Relaxed structures: In0.3125Al0.3125Ga0.375P/In0.75Al0.125Ga0.125P on GaAs(001)

Each layer is strained to the substrate's lattice, and an alloy is one quasirandom cell.

A superlattice of the two layers (Al12Ga13In23P48), relaxed in r2SCAN:
96
Lattice="7.9917 0 0 0 7.9917 0 0 0 34.2516" pbc="T T T"
Ga 3.995 0.005 0.616
Al 7.988 0.005 0.568
Al 3.997 3.987 0.63
Al 7.988 3.988 0.612
P 6.003 0.098 1.887
P 5.984 3.891 1.926
P 1.988 7.977 1.924
P 2.007 4.007 1.961
Ga 2.007 1.976 3.293
Al 5.977 1.974 3.327
Ga 2.012 6.012 3.292
In 5.974 6.01 3.328
P 0.004 1.991 4.602
P 3.982 1.898 4.688
P 0.117 5.992 4.665
P 3.873 6.087 4.749
In 0.034 0.004 6.171
In 0.047 3.985 6.169
In 3.956 3.987 6.166
Ga 3.943 7.99 6.167
P 5.89 7.896 7.549
P 5.998 4.096 7.646
P 2.085 0.013 7.67
P 2.002 3.982 7.764
Ga 2.016 1.977 9.036
In 5.985 1.974 9.023
Ga 2.015 6.013 9.034
Al 5.979 6.019 9.012
P 0.114 1.978 10.438
P 3.891 1.996 10.444
P 0.001 6.019 10.373
P 3.997 6 10.381
Ga 3.958 0 11.724
Al 0.042 4 11.718
Al 3.964 4 11.716
Al 0.038 7.99 11.753
P 5.975 0.095 12.987
P 5.985 3.901 12.964
P 2.02 4.012 13.099
P 2.024 7.977 13.12
Ga 2.043 2.002 14.448
Al 5.961 2.004 14.397
In 5.955 5.989 14.41
Ga 2.046 5.989 14.456
P 7.973 1.997 15.667
P 0.094 5.993 15.748
P 4.026 2.002 15.853
P 3.913 5.993 15.929
Al 3.992 0.008 17.241
In 7.986 0.014 17.236
Ga 3.993 3.994 17.248
In 7.988 3.98 17.232
P 2.094 0.038 18.638
P 2.09 3.96 18.642
P 5.897 4.082 18.682
P 5.891 7.902 18.679
In 5.962 1.995 20.138
In 2.015 5.996 20.131
Ga 5.949 5.993 20.115
In 2.031 1.997 20.224
P 7.876 5.993 21.531
P 4.091 5.994 21.578
P 4.031 1.997 21.739
P 7.96 1.998 21.686
In 4.036 4.044 23.186
In 7.943 4.042 23.178
In 4.035 7.943 23.187
In 7.942 7.946 23.179
P 2.004 4.008 24.668
P 2.004 7.982 24.669
P 5.979 4.104 24.795
P 5.977 7.884 24.796
In 2.051 2 26.22
In 5.96 1.999 26.213
In 2.042 5.995 26.216
Al 5.959 5.993 26.217
P 7.89 5.996 27.552
P 7.989 1.998 27.681
P 4.104 6.002 27.735
P 4.025 2 27.862
Ga 4.041 4.043 29.141
In 7.951 4.043 29.136
In 7.948 7.947 29.142
Al 4.037 7.955 29.147
P 2.098 4.036 30.485
P 2.096 7.954 30.491
P 5.897 4.101 30.634
P 5.892 7.886 30.64
In 2.034 2.002 31.975
In 5.961 2 32.063
In 2.027 5.991 32.076
Ga 5.948 5.991 32.087
P 0.033 2.008 33.533
P 7.893 5.982 33.504
P 3.962 2.002 33.592
P 4.082 5.989 33.568
